Relaxed structures from a DFT study of a Si dangling bond (backed by three Si, a model of the Pb1 centre) near the interface of nitrided SiO2 on Si(001)

They can include metastable forms and reference structures, such as a clean host or a free molecule. Learned potentials proposed many of the starting structures, and made any amorphous part.

A periodic cell (H9N18O158Si338, net moment 1 μB), relaxed in HSE06:
523
Lattice="12.1738 12.1738 0 -12.1738 12.1738 0 0.1774 0.0424 29.7856" pbc="T T T"
O 0.724 5.75 0.157
O -7.298 9.833 0.188
O 4.876 9.837 0.187
O 0.737 17.925 0.161
Si -1.473 11.73 0.345
Si 10.703 11.729 0.344
O -4.953 14.758 0.334
O 7.217 14.763 0.338
Si -10.56 12.466 0.379
Si 1.612 12.47 0.38
Si 3.974 5.375 0.636
Si -1.408 7.882 0.618
Si -5.805 10.362 0.626
Si 6.369 10.363 0.626
Si -3.407 15.219 0.575
Si 8.764 15.219 0.577
Si 4.021 17.547 0.578
Si -1.407 20.053 0.617
O 1.249 3.383 0.65
Si -8.748 9.27 0.731
Si 3.426 9.278 0.732
Si -6.388 14.085 0.678
Si 5.782 14.086 0.683
O 1.284 15.573 0.668
Si -3.678 6.989 0.751
Si -3.679 19.161 0.75
Si 0.068 6.337 1.578
Si 0.071 18.51 1.579
Si 1.403 2.2 1.768
Si -1.232 9.882 1.822
Si -2.379 13.433 1.753
Si 9.795 13.432 1.752
Si 1.409 14.376 1.774
Si -1.23 22.053 1.821
Si -3.561 4.959 1.908
Si 3.754 7.301 1.905
Si -4.823 8.64 1.917
Si 7.352 8.64 1.916
Si -7.307 15.839 1.913
Si 4.856 15.834 1.923
Si -3.558 17.132 1.907
Si 3.754 19.46 1.893
Si -9.752 10.93 1.968
Si 2.42 10.935 1.97
Si -6.072 12.207 2.016
Si 6.104 12.207 2.017
Si -0.533 1.836 3.123
Si -1.614 5.441 3.108
Si 1.832 6.756 3.141
Si -0.532 14.013 3.122
Si -1.612 17.614 3.107
Si 1.837 18.929 3.14
Si -4.147 12.788 3.229
Si 8.028 12.787 3.23
Si -5.431 16.497 3.214
Si 6.738 16.495 3.215
Si -6.616 7.915 3.255
Si 5.563 7.917 3.26
Si -3.008 9.285 3.256
Si 9.168 9.285 3.255
Si 0.597 10.302 3.255
Si -7.937 11.639 3.308
Si 4.238 11.639 3.309
Si -9.094 15.145 3.257
Si 3.081 15.14 3.269
Si 0.598 22.475 3.254
Si 0.036 0.019 4.543
Si -1.115 3.648 4.537
Si 2.434 4.884 4.492
Si -2.319 7.328 4.456
Si 0.037 12.196 4.543
Si -4.796 14.645 4.544
Si 7.38 14.646 4.545
Si -1.117 15.822 4.537
Si 2.43 17.057 4.497
Si -2.317 19.502 4.454
Si -6.026 6.104 4.613
Si 1.245 8.508 4.601
Si -7.277 9.757 4.576
Si 4.897 9.759 4.579
Si -6.024 18.277 4.614
Si 1.251 20.68 4.598
Si -3.596 11.026 4.671
Si 8.578 11.025 4.671
Si -8.477 13.417 4.696
Si 3.702 13.415 4.702
Si -2.965 3.079 5.9
Si 0.668 4.277 5.92
Si 4.271 5.488 5.89
Si -4.147 6.722 5.878
Si -0.577 7.919 5.932
Si -9.087 9.132 5.935
Si 3.085 9.132 5.935
Si -5.453 10.378 5.947
Si 6.722 10.378 5.948
Si -2.967 15.253 5.9
Si 0.664 16.45 5.924
Si 4.27 17.661 5.891
Si -4.145 18.896 5.878
Si -0.573 20.092 5.928
Si -1.744 11.61 5.969
Si 10.429 11.609 5.97
Si -10.337 12.792 5.963
Si 1.837 12.792 5.964
Si -6.603 14.032 5.955
Si 5.575 14.032 5.959
Si 1.263 2.468 7.298
Si -3.572 4.907 7.268
Si 0.048 6.1 7.282
Si 3.692 7.301 7.282
Si -4.8 8.533 7.26
Si 7.374 8.533 7.26
Si -1.157 9.752 7.296
Si -9.701 10.955 7.292
Si 2.473 10.954 7.293
Si -6.034 12.196 7.311
Si 6.142 12.195 7.314
Si -2.369 13.441 7.292
Si 9.806 13.441 7.292
Si 1.263 14.641 7.3
Si -7.258 15.863 7.28
Si 4.917 15.863 7.282
Si -3.572 17.081 7.269
Si 0.047 18.275 7.284
Si 3.692 19.475 7.283
Si -1.155 21.924 7.294
Si 3.095 3.069 8.649
Si -6.636 7.913 8.621
Si 5.538 7.913 8.621
Si -2.993 9.149 8.641
Si 9.182 9.148 8.64
Si -7.873 11.578 8.644
Si 4.301 11.578 8.645
Si -4.19 12.801 8.639
Si 7.986 12.801 8.641
Si -5.422 16.486 8.624
Si 6.752 16.487 8.625
Si -0.554 1.869 8.66
Si -1.764 5.513 8.651
Si 1.871 6.706 8.652
Si 0.67 10.336 8.662
Si -0.555 14.042 8.66
Si 3.095 15.243 8.65
Si -1.765 17.687 8.652
Si 1.871 18.88 8.653
Si 0.67 22.509 8.661
Si -1.143 3.704 10.006
Si 2.507 4.901 10.026
Si -6.023 6.122 10.021
Si 6.15 6.121 10.021
Si -2.386 7.333 10.019
Si 1.262 8.512 10.036
Si -7.272 9.734 9.986
Si 4.902 9.734 9.986
Si -3.597 10.969 9.998
Si 8.579 10.968 9.997
Si -12.11 12.186 9.978
Si 0.063 12.186 9.979
Si -8.488 13.405 9.989
Si 3.686 13.405 9.99
Si -4.806 14.642 9.961
Si 7.369 14.642 9.962
Si -1.142 15.878 10.006
Si 2.507 17.074 10.026
Si -2.386 19.507 10.02
Si 1.262 20.686 10.036
Si -2.981 3.095 11.319
Si -5.443 10.345 11.328
Si 6.732 10.345 11.327
Si -1.749 11.568 11.329
Si 10.426 11.568 11.329
Si -6.643 14.027 11.295
Si 5.531 14.027 11.295
Si -2.981 15.269 11.319
Si 0.683 4.286 11.379
Si 4.327 5.541 11.403
Si -4.201 6.72 11.395
Si -0.573 7.93 11.402
Si 3.087 9.126 11.389
Si -10.301 12.778 11.361
Si 1.873 12.777 11.361
Si 0.683 16.46 11.38
Si 4.327 17.715 11.403
Si -4.202 18.893 11.395
Si -0.573 20.104 11.402
Si 3.087 21.3 11.389
Si -6.091 12.183 12.628
Si 6.084 12.183 12.628
Si -2.333 13.433 12.61
Si 9.841 13.433 12.61
Si 1.313 2.443 12.707
Si -3.585 4.873 12.74
Si -4.833 8.554 12.738
Si 7.341 8.554 12.738
Si -9.748 10.939 12.741
Si 2.426 10.939 12.741
Si 1.313 14.617 12.708
Si -7.186 15.849 12.674
Si 4.988 15.849 12.674
Si -3.585 17.046 12.74
Si 0.044 6.094 12.751
Si 3.711 7.358 12.822
Si -1.174 9.777 12.752
Si 0.044 18.268 12.751
Si 3.711 19.532 12.822
Si -1.173 21.95 12.753
Si -4.21 12.834 13.841
Si 7.964 12.834 13.841
Si -0.525 1.814 14.028
Si -7.901 11.556 14.029
Si 4.273 11.555 14.029
Si -0.526 13.988 14.028
Si -8.983 15.227 14.009
Si 3.191 15.227 14.01
Si -1.757 5.419 14.121
Si 1.827 6.736 14.138
Si -3.012 9.182 14.087
Si 9.162 9.182 14.087
Si -5.401 16.423 14.105
Si 6.773 16.424 14.105
Si -1.758 17.593 14.121
Si 1.827 18.909 14.138
Si -6.604 7.979 14.188
Si 5.569 7.979 14.188
Si 0.614 10.354 14.184
Si 0.614 22.528 14.184
Si -3.639 11.132 15.29
Si 8.535 11.132 15.29
Si -4.76 14.529 15.346
Si 7.414 14.529 15.346
Si 2.523 4.842 15.354
Si -2.386 7.294 15.37
Si -8.415 13.398 15.37
Si 3.759 13.397 15.37
Si 2.524 17.016 15.354
Si -2.386 19.468 15.37
Si -1.13 3.563 15.476
Si -7.21 9.881 15.541
Si 4.964 9.881 15.541
Si 0.016 12.226 15.514
Si 12.19 12.226 15.514
Si -1.13 15.737 15.476
Si -6.007 18.224 15.485
Si 6.167 18.224 15.485
Si 1.182 8.526 15.59
Si 1.182 20.7 15.59
Si -6.412 13.446 16.603
Si 5.762 13.446 16.603
Si 0.881 3.862 16.693
Si 4.17 5.825 16.709
Si -4.245 6.977 16.718
Si -5.545 11.218 16.675
Si 6.629 11.218 16.675
Si -2.055 12.178 16.677
Si 10.119 12.178 16.677
Si -10.307 13.089 16.726
Si 1.867 13.089 16.726
Si -2.806 14.579 16.658
Si 9.368 14.579 16.658
Si 0.881 16.036 16.693
Si 4.17 17.999 16.709
Si -4.245 19.151 16.718
Si 3.19 8.895 16.798
Si 3.19 21.069 16.798
Si -0.798 8.085 16.875
H -1.38 9.456 16.926
Si -0.798 20.259 16.874
H -1.38 21.631 16.925
O 3.711 7.362 17.006
O -4.935 8.485 17.01
O 7.239 8.485 17.01
O 3.711 19.536 17.006
O 1.392 2.401 17.26
O 1.392 14.575 17.26
O 0.721 4.879 17.952
O -9.847 12.149 17.991
O 2.327 12.149 17.992
H -6.587 14.006 17.969
H 5.587 14.006 17.969
O 0.722 17.053 17.952
O -3.145 15.38 18.093
O 9.029 15.381 18.093
O 4.23 5.171 18.204
N -2.202 11.349 18.228
N 9.971 11.349 18.227
O 4.23 17.346 18.204
N -4.977 10.804 18.335
N 7.197 10.804 18.335
N -9.16 9.491 18.44
N 3.014 9.491 18.441
O 0.423 10.469 18.382
O 0.422 22.643 18.381
Si -5.132 9.103 18.511
Si 7.042 9.103 18.511
Si -10.214 10.798 18.813
Si 1.96 10.798 18.814
Si -3.761 6.687 19.012
O -6.603 8.751 19.036
O 5.571 8.75 19.035
Si -3.761 18.86 19.012
Si -3.691 11.669 19.077
Si 8.482 11.669 19.077
Si -0.985 7.468 19.228
Si -0.973 10.577 19.196
Si -0.985 19.642 19.228
Si -0.974 22.751 19.195
O -3.972 13.269 19.273
O 8.201 13.269 19.272
O -4.041 8.277 19.401
O 8.132 8.277 19.401
Si 0.84 5.224 19.524
O -5.016 5.834 19.545
Si -3.787 14.87 19.493
Si 8.386 14.87 19.493
Si 0.84 17.398 19.524
O -5.015 18.007 19.545
Si -8.101 8.743 19.608
Si 4.073 8.742 19.608
Si 3.812 5.593 19.718
N -2.221 6.207 19.663
O 0.427 6.791 19.701
Si 3.812 17.767 19.719
N -2.221 18.381 19.663
O 0.426 18.965 19.701
O 3.721 7.194 19.932
O -5.262 15.459 19.871
O 6.912 15.459 19.871
O 3.721 19.369 19.933
N -1.21 9.018 20.04
N -1.211 21.192 20.04
O 2.342 4.987 20.061
O 2.342 17.162 20.062
O -0.29 4.346 20.279
O -0.29 16.521 20.279
O -10.195 11.045 20.408
O 1.98 11.045 20.409
O -0.829 11.7 20.376
O 11.345 11.7 20.376
Si -5.625 16.899 20.536
Si 6.549 16.899 20.536
O -3.405 11.155 20.591
O 8.768 11.155 20.591
Si -1.805 4.798 20.692
O 4.95 4.92 20.657
Si -1.805 16.973 20.692
O 4.95 17.095 20.657
N -2.782 3.304 20.785
N -2.782 15.478 20.785
O -8.138 9.614 20.978
O 4.035 9.612 20.978
Si -2.082 11.678 21.402
Si 10.092 11.678 21.402
Si -9.261 10.578 21.641
Si 2.913 10.576 21.642
Si -1.445 9.023 21.778
Si -1.444 21.197 21.777
O -4.85 17.154 21.938
O 7.324 17.154 21.938
O -2.341 13.078 22.063
O 9.833 13.078 22.063
O -1.677 5.331 22.237
O -2.751 8.201 22.245
O -1.678 17.506 22.237
O -2.75 20.375 22.245
O -8.697 11.934 22.308
O 3.476 11.93 22.312
Si -2.864 14.573 22.296
Si 9.308 14.573 22.296
O -1.695 10.504 22.412
O 10.479 10.504 22.412
O -0.144 8.484 22.579
O -0.142 20.66 22.577
O 2.148 9.714 22.76
O 2.149 21.891 22.761
O -4.322 14.397 23.024
O 7.85 14.396 23.023
O -6.335 12.685 23.078
O 5.838 12.681 23.081
O -1.795 3.004 23.328
O -1.793 15.178 23.326
Si -5.132 5.642 23.384
Si -5.132 17.816 23.384
Si -1.188 4.48 23.531
O 5.444 5.541 23.468
O -4.731 7.202 23.536
Si -1.188 16.655 23.53
O 5.445 17.714 23.469
O -4.732 19.377 23.534
O 0.418 4.433 23.627
Si 0.929 9.118 23.613
Si -7.867 12.485 23.564
Si 4.307 12.48 23.568
O 0.418 16.61 23.626
Si 0.93 21.293 23.612
Si -3.435 8.168 23.722
Si -3.435 20.341 23.722
O 2.893 5.252 24.011
Si -5.191 13.4 23.979
Si 6.982 13.398 23.979
O 2.894 17.425 24.01
O -8.33 13.93 24.165
O 3.843 13.926 24.168
O -3.798 9.643 24.314
O 8.375 9.643 24.314
O -4.394 4.772 24.535
O -4.394 16.948 24.536
Si 4.37 5.434 24.637
O 1.393 7.924 24.595
O 0.356 10.287 24.557
O -4.268 12.241 24.572
O 7.907 12.241 24.573
Si 4.371 17.606 24.637
O 1.393 20.097 24.592
O 0.355 22.46 24.558
Si 1.572 4.649 24.724
H -2.508 7.539 24.657
O -8.002 11.387 24.747
Si 1.573 16.824 24.724
H -2.51 19.712 24.657
O 4.172 11.383 24.751
O -1.82 5.028 24.908
O -1.819 17.201 24.907
O -1.902 11.437 25.09
O 10.272 11.435 25.089
Si -3.456 10.99 25.162
Si 8.717 10.989 25.162
O -5.995 14.132 25.222
O 6.179 14.131 25.222
Si -7.55 14.631 25.434
Si 4.624 14.629 25.434
O 4.526 6.784 25.511
O 4.66 16.249 25.473
O -7.513 16.251 25.473
O 4.528 18.956 25.512
O 1.891 3.312 25.562
Si -3.213 4.635 25.642
O 1.889 15.484 25.56
Si -3.213 16.808 25.641
Si -0.527 10.911 25.741
Si -0.528 23.083 25.742
O 1.101 5.665 25.864
O -6.82 9.386 25.915
O 5.357 9.384 25.924
O 1.104 17.84 25.864
Si 0.88 7.233 25.964
Si 0.88 19.408 25.962
Si -7.817 10.654 26.156
Si 4.359 10.651 26.162
O -0.69 19.592 26.248
O -0.689 7.419 26.251
O -3.127 15.319 26.267
O 9.047 15.32 26.27
Si -6.92 7.858 26.48
Si 5.255 7.854 26.483
O -11.849 12.043 26.503
O 0.327 12.044 26.502
O -9.196 10.009 26.726
O 2.982 10.002 26.732
O -3.819 10.774 26.721
O 8.355 10.774 26.721
O -3.483 5.65 26.846
O -5.45 7.36 26.842
O 6.726 7.353 26.839
O -3.479 17.821 26.848
O -0.925 9.862 26.895
N -8.394 14.232 26.906
N 3.779 14.231 26.907
O -0.926 22.034 26.895
Si 2.291 2.937 27.087
Si 2.29 15.11 27.084
O 1.677 7.799 27.234
O 1.674 19.979 27.231
O -2.97 8.187 27.263
Si -1.375 8.393 27.334
O -7.335 11.756 27.258
O 4.838 11.755 27.262
O -2.971 20.358 27.265
Si -1.375 20.564 27.334
Si -4.035 7.001 27.504
O -1.374 13.682 27.491
O 10.8 13.683 27.493
Si -4.034 19.171 27.505
Si -2.781 14.448 27.598
Si 9.393 14.449 27.6
O 1.159 2.006 27.719
Si 2.859 8.735 27.743
O 1.157 14.183 27.72
Si 2.856 20.918 27.738
Si 0.063 0.845 27.769
O 4.274 7.933 27.771
Si 0.063 13.02 27.768
H -4.903 13.524 27.794
H 7.271 13.524 27.8
O 4.271 20.118 27.766
N -3.939 13.228 27.865
N 8.235 13.228 27.867
O 2.327 4.231 28.085
Si -3.729 11.556 28.135
Si 8.446 11.556 28.136
Si -7.966 13.032 28.057
Si 4.207 13.033 28.06
O 2.328 16.406 28.078
O -0.852 8.099 28.819
O -0.85 20.269 28.817
O -2.645 3.314 28.853
O -2.307 11.342 28.907
O 9.868 11.342 28.907
O -2.642 15.487 28.851
O -9.224 12.611 28.989
O 2.947 12.613 28.99
O -6.827 13.658 29.021
O 5.344 13.661 29.024
O -4.218 6.774 29.078
O -4.865 10.861 29.053
O 7.31 10.86 29.053
O -4.222 18.945 29.079
H 5.1 17.792 29.201
O 2.568 21.361 29.25
O 2.569 9.18 29.253
N 0.212 0.117 29.355
N 0.211 12.293 29.356
Si 2.064 4.679 29.638
Si 2.081 16.86 29.632
